Relaxed surfaces of Ni3Al4Tc7V7B14 (Amm2)

Miller indices refer to the conventional cell with roughly a = 3.0 Å, b = 3.0 Å, c = 76.7 Å. A slab's termination, or an adsorbate's site, needn't be the most stable one. Unless it was free, the lattice is the bulk crystal's, which may come from another functional.

A (001) slab (8 Al, 28 B, 6 Ni, 14 Tc and 14 V atoms), relaxed in r2SCAN with the first 56 atoms held:
70
Lattice="2.979 0 0 0 6.0575 0 0 0 53.0959" pbc="T T F"
B 0 1.514 11.873
B 0 4.543 11.873
Tc 1.49 0 12.663
Tc 1.49 3.029 12.663
V 0 1.514 14.369
V 0 4.543 14.369
B 1.49 0 15.004
B 1.49 3.029 15.004
B 0 0 16.007
B 0 3.029 16.007
Tc 1.49 1.514 16.758
Tc 1.49 4.543 16.758
V 0 0 18.499
V 0 3.029 18.499
B 1.49 1.514 19.11
B 1.49 4.543 19.11
B 0 1.514 20.125
B 0 4.543 20.125
Tc 1.49 0 20.881
Tc 1.49 3.029 20.881
V 0 1.514 22.615
V 0 4.543 22.615
B 1.49 0 23.233
B 1.49 3.029 23.233
B 0 0 24.242
B 0 3.029 24.242
Tc 1.49 1.514 25.001
Tc 1.49 4.543 25.001
V 0 0 26.733
V 0 3.029 26.733
B 1.49 1.514 27.352
B 1.49 4.543 27.352
B 0 1.514 28.364
B 0 4.543 28.364
Tc 1.49 0 29.116
Tc 1.49 3.029 29.116
V 0 1.514 30.856
V 0 4.543 30.856
B 1.49 0 31.464
B 1.49 3.029 31.464
B 0 0 32.471
B 0 3.029 32.471
Tc 1.49 1.514 33.242
Tc 1.49 4.543 33.242
V 0 0 34.957
V 0 3.029 34.957
B 1.49 1.514 35.588
B 1.49 4.543 35.588
B 0 1.514 36.594
B 0 4.543 36.594
Tc 1.49 0 37.333
Tc 1.49 3.029 37.333
Al 0 1.514 39.019
Al 0 4.543 39.019
Ni 1.49 0 40.335
Ni 1.49 3.029 40.335
Ni 0 0 7.658
Al 1.49 1.623 8.572
Al 1.49 4.434 8.572
V 0 0 10.252
V 0 3.029 10.279
B 1.49 1.501 10.88
B 1.49 4.556 10.88
Al 0 1.491 41.736
Al 0 4.567 41.736
Ni 1.49 3.029 42.993
Ni 1.49 0 43.138
Al 0 1.521 44.484
Al 0 4.537 44.484
Ni 1.49 3.029 45.592

A (001) slab (4 Al, 14 B, 3 Ni, 7 Tc and 7 V atoms), relaxed in r2SCAN with the first 26 atoms held:
35
Lattice="2.979 0 0 0 3.0287 0 0 0 51.4099" pbc="T T F"
Al 0 1.514 12.687
Ni 1.49 0 14.077
Al 0 1.514 15.407
V 1.49 0 17.076
B 0 1.514 17.673
B 1.49 1.514 18.67
Tc 0 0 19.46
V 1.49 1.514 21.166
B 0 0 21.801
B 1.49 0 22.804
Tc 0 1.514 23.555
V 1.49 0 25.296
B 0 1.514 25.907
B 1.49 1.514 26.922
Tc 0 0 27.678
V 1.49 1.514 29.412
B 0 0 30.03
B 1.49 0 31.039
Tc 0 1.514 31.798
V 1.49 0 33.53
B 0 1.514 34.149
B 1.49 1.514 35.161
Tc 0 0 35.913
V 1.49 1.514 37.653
B 0 0 38.261
B 1.49 0 39.268
Al 0 1.514 7.293
Ni 1.49 0 8.483
Al 0 1.514 9.97
Ni 1.49 0 11.357
Tc 0 1.514 40.051
V 1.49 0 41.73
B 0 1.514 42.408
B 1.49 1.514 43.469
Tc 0 0 43.984

A (115) slab (20 Al, 70 B, 15 Ni, 35 Tc and 35 V atoms), relaxed in r2SCAN with the first 63 atoms held:
175
Lattice="4.2483 0 0 0.9742 38.9 0 0 0 25.0144" pbc="T T F"
Al 4.143 2.246 10.597
Tc 0.904 25.69 10.611
V 0.939 10.79 10.702
Ni 2.019 3.623 10.787
B 3.063 11.419 10.789
V 3.028 27.413 10.849
B 0.904 28.015 10.932
Al 4.143 4.941 10.968
B 4.108 20.716 10.998
Tc 1.984 21.468 11.102
V 2.019 6.594 11.196
B 4.143 7.185 11.278
V 4.108 23.184 11.338
B 1.984 23.797 11.422
B 0.939 16.492 11.488
Tc 3.063 17.242 11.591
B 3.028 33.098 11.632
Tc 0.904 33.829 11.733
V 0.939 18.959 11.828
B 3.063 19.571 11.912
B 2.019 12.268 11.978
Al 3.028 35.5 11.963
Tc 4.143 13.013 12.08
B 4.108 28.868 12.121
Ni 5.152 36.803 12.143
Tc 1.984 29.632 12.226
V 2.019 14.736 12.318
Al 3.028 38.175 12.332
B 4.143 15.342 12.401
Ni 4.178 0.622 12.517
B 3.098 8.028 12.466
V 4.108 31.33 12.46
B 1.984 31.956 12.547
Tc 0.974 8.811 12.573
B 0.939 24.654 12.613
Al 2.054 1.956 12.701
Tc 3.063 25.4 12.715
V 3.098 10.5 12.806
Ni 4.178 3.333 12.891
B 0.974 11.129 12.893
V 0.939 27.123 12.953
B 3.063 27.725 13.036
Al 2.054 4.651 13.072
B 2.019 20.426 13.102
Tc 4.143 21.178 13.206
V 4.178 6.304 13.3
B 2.054 6.895 13.381
V 2.019 22.894 13.442
B 4.143 23.507 13.526
B 3.098 16.202 13.592
Tc 0.974 16.952 13.695
B 0.939 32.808 13.736
Tc 3.063 33.539 13.837
V 3.098 18.669 13.932
B 0.974 19.281 14.016
B 4.178 11.978 14.082
Al 0.939 35.21 14.067
Tc 2.054 12.723 14.184
B 2.019 28.578 14.225
Ni 3.063 36.513 14.247
Tc 4.143 29.342 14.33
V 4.178 14.447 14.422
Al 5.187 37.885 14.436
B 0.881 17.243 7.268
B 3.012 33.767 7.477
Tc 2.969 17.895 7.586
V 0.863 19.501 7.719
B 2.988 20.18 7.688
Tc 5.078 34.451 7.693
Al 2.962 36.04 7.711
B 1.97 13.013 7.783
B 4.075 15.966 7.843
B 4.058 29.598 7.929
B 1.923 32.548 7.981
Tc 4.064 13.659 8.08
V 1.929 15.321 8.101
Ni 5.087 37.384 8.117
Tc 1.916 30.244 8.223
V 4.024 31.913 8.237
Al 2.965 38.74 8.165
B 3.038 8.778 8.299
B 0.912 11.728 8.333
B 0.886 25.357 8.402
Ni 4.114 1.155 8.492
Al 1.985 2.522 8.516
B 3.005 28.312 8.482
Tc 0.874 9.444 8.575
V 3.015 11.088 8.606
B 1.937 21.186 8.613
Tc 2.989 26.014 8.699
V 0.857 27.67 8.741
Ni 4.101 3.899 8.833
Al 1.97 5.227 8.823
B 1.988 7.527 8.967
B 4.082 24.066 9.009
V 4.072 6.9 9.092
Tc 4.056 21.687 9.058
V 1.929 23.455 9.236
B 3.029 16.784 9.377
Tc 0.873 17.552 9.535
B 0.891 33.392 9.5
V 3.007 19.206 9.731
Tc 2.995 34.097 9.703
B 0.919 19.888 9.817
B 4.109 12.566 9.869
Al 5.123 35.754 9.872
Tc 1.96 13.308 10.035
B 1.952 29.156 10.005
Ni 2.992 37.087 10.083
V 4.11 15.013 10.161
Tc 4.053 29.923 10.172
B 0.942 8.302 10.35
B 1.976 15.641 10.274
V 1.954 31.597 10.311
Al 5.117 38.449 10.28
B 4.086 32.267 10.416
Ni 2.017 0.903 10.484
Tc 3.033 9.104 10.523
B 3.046 24.928 10.49
B 2.024 15.073 14.518
V 2.028 31.014 14.521
Ni 2.096 0.332 14.551
B 1.012 7.77 14.582
Tc 3.149 8.534 14.704
B 3.11 24.379 14.739
B 4.111 31.694 14.662
Al 4.221 1.685 14.759
Tc 0.986 25.105 14.85
Ni 2.103 3.065 14.931
V 1.028 10.202 14.864
B 3.119 10.866 15.01
V 3.125 26.806 15.005
Al 4.223 4.4 15.144
B 0.962 27.447 15.15
B 4.175 20.11 15.202
Tc 2.087 20.907 15.271
V 2.102 6.038 15.374
B 4.211 6.622 15.504
V 4.206 22.555 15.52
B 2.049 23.232 15.638
Tc 3.155 16.615 15.727
Tc 0.981 33.143 15.888
B 1.017 15.959 16.003
V 1.035 18.357 16.018
B 3.103 32.521 16.125
Tc 4.238 12.404 16.212
Al 3.095 34.835 16.216
Ni 0.969 36.227 16.211
V 2.096 14.108 16.412
B 3.136 18.873 16.426
Tc 2.077 28.994 16.35
Ni 4.242 0.079 16.541
B 2.102 11.738 16.484
V 4.181 30.675 16.547
Al 3.09 37.597 16.517
B 4.213 14.711 16.624
B 4.189 28.307 16.63
Tc 1.08 8.23 16.711
B 2.038 31.305 16.742
Al 2.122 1.394 16.847
Ni 4.253 2.811 16.907
B 3.198 7.532 16.924
V 3.182 9.895 16.891
Tc 3.167 24.76 16.859
V 1.021 26.468 17.039
B 1.052 10.503 17.099
Tc 4.242 20.672 17.223
B 1.035 24.12 17.151
B 3.135 27.067 17.233
Al 2.133 4.089 17.273
B 2.091 19.958 17.342
V 4.29 5.75 17.449
V 2.103 22.257 17.54
B 2.102 6.38 17.562
B 4.217 22.904 17.754

A (113) slab (20 Al, 70 B, 15 Ni, 35 Tc and 35 V atoms), relaxed in r2SCAN with the first 59 atoms held:
175
Lattice="4.2483 0 0 -1.1148 38.6674 0 0 0 24.7606" pbc="T T F"
Al 3.098 37.53 10.497
Ni 2.089 0.218 10.609
Al -0.035 1.559 10.72
Ni 2.089 2.945 10.835
B 1.009 15.833 10.834
B -0.07 28.225 10.793
Al -0.035 4.27 10.944
Tc 3.133 16.587 10.897
Tc 2.054 28.993 10.857
V 1.009 18.315 11.04
V -0.07 30.702 10.998
V 2.089 5.933 11.082
B -0.035 6.528 11.131
B 3.133 18.931 11.091
B 2.054 31.332 11.05
B 1.009 24.044 11.513
B 2.089 11.642 11.553
Tc -0.035 12.391 11.615
Tc 3.133 24.794 11.575
V 1.009 26.528 11.719
V 2.089 14.125 11.759
B -0.035 14.734 11.809
B 3.133 27.134 11.769
B 2.089 19.849 12.232
B 1.009 32.247 12.191
B 3.169 7.435 12.271
Tc 1.044 8.222 12.336
Tc -0.035 20.606 12.295
Tc 3.133 32.983 12.252
V 2.089 22.331 12.437
Al 1.009 34.663 12.391
V 3.169 9.922 12.477
B 1.044 10.555 12.529
B -0.035 22.949 12.488
Ni 3.133 35.975 12.5
Al 1.009 37.355 12.614
Ni 0 0.043 12.726
Al 2.124 1.384 12.837
B 2.089 28.05 12.91
Ni 0 2.77 12.951
B 3.169 15.658 12.951
Tc 1.044 16.412 13.013
Tc -0.035 28.819 12.974
Al 2.124 4.095 13.061
V 2.089 30.527 13.115
V 0 5.758 13.198
B 2.124 6.353 13.247
V 3.169 18.14 13.156
B 1.044 18.756 13.207
B -0.035 31.157 13.167
B 3.169 23.869 13.63
B 0 11.467 13.67
Tc 2.124 12.216 13.732
Tc 1.044 24.619 13.692
V 3.169 26.353 13.835
V 0 13.95 13.875
B 2.124 14.559 13.926
B 1.044 26.959 13.885
B 3.169 32.072 14.308
B 2.031 12.159 7.301
B 0.949 24.54 7.262
Tc 3.037 25.212 7.54
B 3.059 27.501 7.517
Tc -0.13 12.831 7.583
V 2.013 14.438 7.627
B -0.109 15.121 7.56
V 0.931 26.827 7.59
B 0.972 10.909 7.924
B -0.106 23.293 7.902
B 2.025 20.337 8.011
B 0.967 32.654 8.025
B 3.107 7.956 8.063
Al 0.93 34.947 8.113
V 3.078 10.289 8.236
V 1.997 22.67 8.194
Tc 3.046 33.344 8.188
Tc 0.943 8.637 8.3
Tc -0.121 20.998 8.261
B 3.084 16.172 8.427
B 2.01 28.554 8.391
Ni 3.058 36.32 8.42
Al 0.939 37.684 8.388
Al 2.05 1.732 8.603
B -0.113 31.452 8.619
Ni 4.178 0.369 8.653
B 0.977 19.072 8.67
Al 2.037 4.443 8.787
B 2.057 6.746 8.803
Tc 0.954 16.699 8.846
Tc -0.117 29.089 8.81
Ni -0.081 3.118 8.864
V 3.071 18.474 8.932
V 1.988 30.861 8.888
V -0.109 6.123 8.962
B -0.072 11.821 9.43
B 3.096 24.209 9.389
Tc 2.02 12.596 9.548
Tc 0.942 24.982 9.504
V 3.077 26.649 9.616
V -0.093 14.256 9.653
B 2.068 14.942 9.7
B 0.99 27.328 9.662
B 1.011 7.59 10.141
B -0.064 20.005 10.105
B 3.115 32.4 10.057
Tc 2.027 20.775 10.225
Tc 0.968 33.131 10.21
Tc 3.099 8.401 10.268
V 1.007 10.085 10.312
V -0.07 22.481 10.273
B 2.045 23.117 10.347
Al 3.097 34.798 10.277
B 3.122 10.731 10.383
Ni 0.968 36.146 10.416
Tc 1.042 32.766 14.345
B 1.083 7.293 14.397
B 0.014 19.698 14.369
Tc 2.138 20.428 14.438
Tc 3.221 8.06 14.475
V 0.026 22.135 14.508
Al 3.174 34.433 14.497
V 1.1 9.734 14.553
B 3.183 10.403 14.649
B 2.105 22.786 14.606
Ni 1.055 35.764 14.571
Al -1.071 37.159 14.668
Ni 1.058 38.528 14.761
Al 0.047 1.223 14.894
Ni 2.175 2.616 15.002
B -0.005 27.848 15.027
Al 0.046 3.959 15.143
B 1.077 15.459 15.063
Tc 3.239 16.261 15.089
Tc 2.151 28.657 15.05
V 0.016 30.299 15.214
V 2.172 5.609 15.283
V 1.11 17.92 15.25
B 3.203 18.607 15.333
B 2.098 31.009 15.29
B 0.034 6.2 15.384
Tc 3.228 24.38 15.735
Tc 0.055 11.995 15.773
V 1.11 26.139 15.93
V 2.189 13.761 15.978
B 1.093 23.749 16.043
B 2.17 11.378 16.084
B 3.209 26.682 16.311
B 0.038 14.294 16.352
Tc 3.209 32.53 16.424
Tc 1.155 7.877 16.496
Tc 0.072 20.205 16.466
V 3.255 9.551 16.586
V 2.171 21.92 16.551
Al 1.079 34.236 16.649
Ni 3.2 35.624 16.554
B 3.272 7.184 16.747
B 0.043 22.536 16.713
B 1.091 31.953 16.741
Ni -1.047 38.365 16.73
B 1.129 10.168 16.764
B 2.188 19.575 16.789
Al 1.074 36.994 16.786
Al 2.196 1.038 16.991
Ni 0.078 2.457 16.981
Tc 0.058 28.53 17.008
Tc 1.148 16.132 17.05
B 3.247 15.431 17.211
B 2.156 27.813 17.166
V 2.16 30.116 17.245
Al 2.207 3.761 17.28
V 3.254 17.735 17.285
V 0.118 5.433 17.372
B 2.173 6.072 17.448
B 0.022 30.794 17.415
B 1.119 18.392 17.459

A (111) slab (20 Al, 70 B, 15 Ni, 35 Tc and 35 V atoms), relaxed in r2SCAN with the first 59 atoms held:
175
Lattice="4.2483 0 0 1.0445 38.5506 0 0 0 24.767" pbc="T T F"
B 4.248 11.502 10.578
Tc 2.124 12.253 10.599
V 4.248 13.993 10.647
B 2.124 14.603 10.664
B 4.248 19.733 10.805
Tc 2.124 20.493 10.826
V 4.248 22.224 10.874
B 2.124 22.843 10.891
B 4.248 27.96 11.032
Tc 2.124 28.73 11.053
V 4.248 30.444 11.1
B 2.124 31.076 11.118
B 1.08 7.34 11.526
Tc 3.204 8.13 11.548
V 1.08 9.835 11.595
B 3.204 10.47 11.612
B 1.08 15.589 11.753
Tc 3.204 16.345 11.774
V 1.08 18.078 11.822
B 3.204 18.695 11.839
B 1.08 23.824 11.98
Tc 3.204 24.577 12.001
V 1.08 26.316 12.049
B 3.204 26.924 12.066
B 1.08 32.052 12.207
Tc 3.204 32.79 12.227
Al 1.08 34.476 12.274
Ni 3.204 35.791 12.31
Al 1.08 37.176 12.348
Al 4.283 1.33 12.423
Ni 3.204 38.535 12.386
Ni 2.159 2.72 12.461
Al 4.283 4.049 12.498
V 2.159 5.717 12.544
B 4.283 6.314 12.56
B 2.159 11.443 12.701
Tc 4.283 12.194 12.722
V 2.159 13.934 12.77
B 4.283 14.545 12.787
B 2.159 19.675 12.928
Tc 4.283 20.434 12.949
V 2.159 22.165 12.997
B 4.283 22.784 13.014
B 2.159 27.901 13.155
Tc 4.283 28.672 13.176
V 2.159 30.386 13.223
B 4.283 31.017 13.241
B 3.239 7.282 13.649
Tc 1.115 8.072 13.671
V 3.239 9.777 13.718
B 1.115 10.411 13.735
B 3.239 15.53 13.876
Tc 1.115 16.286 13.897
V 3.239 18.02 13.945
B 1.115 18.637 13.962
B 3.239 23.766 14.103
Tc 1.115 24.518 14.124
V 3.239 26.257 14.172
B 1.115 26.865 14.189
B 1.003 7.644 7.276
B 3.125 10.619 7.345
Tc 3.083 8.346 7.497
V 1.003 9.938 7.453
B 1.002 15.846 7.497
B 3.127 18.821 7.579
Tc 3.1 16.529 7.733
V 0.998 18.149 7.684
B 1.005 24.064 7.724
B 3.129 27.038 7.802
V 0.998 26.371 7.912
Tc 3.102 24.748 7.956
B 1.037 32.228 8.026
Al 0.997 34.53 7.997
B 4.207 6.475 8.094
Al 4.206 1.445 8.232
Al 4.196 4.165 8.229
B 2.067 11.717 8.155
B 4.208 14.626 8.237
Tc 3.114 32.929 8.15
Ni 3.125 35.924 8.247
Al 5.254 37.282 8.154
V 2.047 5.872 8.287
Ni 2.085 0.087 8.358
Ni 2.076 2.837 8.394
B 2.07 19.929 8.383
V 2.058 14.048 8.535
B 4.209 22.844 8.46
Tc 4.184 12.27 8.552
B 2.077 28.143 8.613
B 4.204 31.06 8.683
Tc 4.188 20.486 8.773
V 2.059 22.268 8.763
Tc 4.196 28.709 9.003
V 2.056 30.481 8.985
B 3.169 7.384 9.395
Tc 1.006 8.221 9.468
V 3.144 9.863 9.483
B 1.06 10.565 9.488
B 3.172 15.626 9.633
Tc 1.011 16.423 9.699
V 3.144 18.089 9.715
B 1.06 18.78 9.721
B 3.172 23.857 9.858
Tc 1.013 24.649 9.922
V 3.146 26.318 9.944
B 1.06 27.001 9.951
B 3.184 32.085 10.066
Tc 1.037 32.823 10.18
Al 3.164 34.486 10.162
Ni 1.032 35.838 10.23
Ni 4.237 0.039 10.337
Al 3.159 37.218 10.283
Al 2.118 1.4 10.352
Ni 4.244 2.789 10.39
Al 2.127 4.134 10.38
V 4.262 5.8 10.408
B 2.124 6.37 10.419
Tc 1.113 32.688 14.334
B 3.24 31.995 14.355
Al 3.245 34.36 14.394
Ni 1.127 35.695 14.392
Al 3.25 37.093 14.416
Ni 1.132 38.465 14.432
Al 2.21 1.281 14.492
Ni 0.091 2.677 14.519
Al 2.206 4.023 14.588
V 4.33 5.669 14.632
B 2.182 6.271 14.695
B 4.313 11.368 14.821
Tc 2.225 12.167 14.797
V 4.343 13.829 14.875
B 2.179 14.519 14.905
B 4.314 19.593 15.049
Tc 2.226 20.393 15.027
V 4.342 22.058 15.1
B 2.179 22.749 15.132
B 4.314 27.819 15.278
Tc 2.221 28.626 15.259
V 4.335 30.272 15.335
B 2.168 30.985 15.375
Tc 3.302 7.996 15.714
V 1.178 9.728 15.822
Tc 3.298 16.169 15.948
B 1.174 7.347 15.996
V 1.18 17.95 16.054
B 3.282 10.29 16.18
Tc 3.3 24.397 16.176
B 1.167 15.594 16.306
V 1.182 26.168 16.277
B 3.279 18.509 16.386
Tc 3.279 32.567 16.428
Ni 3.269 35.663 16.382
Ni 3.268 38.41 16.41
Ni 2.232 2.63 16.509
B 1.169 23.814 16.53
Al 1.143 37.045 16.537
Al 0.102 1.213 16.595
B 3.28 26.728 16.619
Al 1.148 34.284 16.554
Al 0.111 3.948 16.732
V 2.268 5.628 16.726
B 4.332 6.269 16.765
Tc 4.379 12.164 16.769
B 1.161 32.012 16.778
V 2.242 13.778 16.905
B 2.231 11.47 16.966
B 4.36 14.445 17.049
Tc 4.385 20.388 16.994
V 2.239 22 17.133
B 2.233 19.688 17.19
Tc 4.378 28.608 17.221
B 4.359 22.667 17.274
B 2.227 27.901 17.419
V 2.229 30.203 17.375
B 4.34 30.889 17.509
